Relaxed point defects in Ti6ON2 (P-31m)

Each is one defect in a periodic cell, named by the atoms that it adds and removes. Nearby atoms may have rearranged, and its site needn't be the most stable one. Unless it was free, the lattice is the bulk crystal's, which may come from another functional.

One interstitial He atom (HeN12O6Ti36), relaxed in r2SCAN with the lattice free:
55
Lattice="-7.7692 -4.4902 -0.0011 -0.0014 0 -9.5397 15.5397 0 9.5419" pbc="T T T"
Ti -3.397 -2.858 -8.399
Ti -0.864 -1.519 -8.363
Ti 1.627 0 -8.404
Ti -1.717 -2.977 -5.994
Ti 0.868 -1.516 -5.996
Ti 3.423 0 -5.865
N -0.005 -2.995 -4.793
N -2.594 -1.498 -4.797
N 2.581 -1.501 -4.762
O 5.18 0 -4.76
Ti -3.465 -2.969 -3.57
Ti 1.708 -2.979 -3.586
Ti -0.879 -1.515 -3.6
Ti 4.305 -1.521 -3.569
Ti 1.731 0 -3.563
Ti 6.923 0 -3.586
Ti -1.705 -2.982 -1.236
Ti 3.459 -2.979 -1.238
Ti 0.883 -1.522 -1.231
Ti 6.064 -1.508 -1.235
Ti 3.436 0 -1.217
Ti 8.614 0 -1.214
N -5.163 -3.005 -0.007
N 0.004 -2.994 -0.025
N 5.199 -3.019 -0.048
N 2.606 -1.485 -0.006
N 7.773 -1.496 -0.024
O 5.162 0 -0.005
O 10.362 0 -0.027
Ti 4.374 -1.632 1.141
Ti 1.724 -2.97 1.187
Ti 6.907 -2.971 1.178
Ti 9.493 -1.52 1.188
Ti 6.924 0 1.187
Ti 12.099 0 1.176
He 3.466 0 1.83
Ti 3.457 -2.979 3.545
Ti 8.639 -2.974 3.545
Ti 6.053 -1.513 3.547
Ti 11.226 -1.512 3.546
Ti 13.785 0 3.519
Ti 8.61 0 3.551
N 5.176 -2.992 4.744
N 7.765 -1.496 4.748
O 10.357 0 4.749
O 15.535 0 4.746
N 10.351 -2.989 4.779
Ti 6.891 -2.975 5.941
Ti 12.103 0 5.941
Ti 9.479 -1.511 5.955
Ti 8.654 -2.969 8.31
Ti 11.229 -1.511 8.303
Ti 13.797 0 8.3
N 12.97 -1.472 9.492
O 15.52 0 9.498
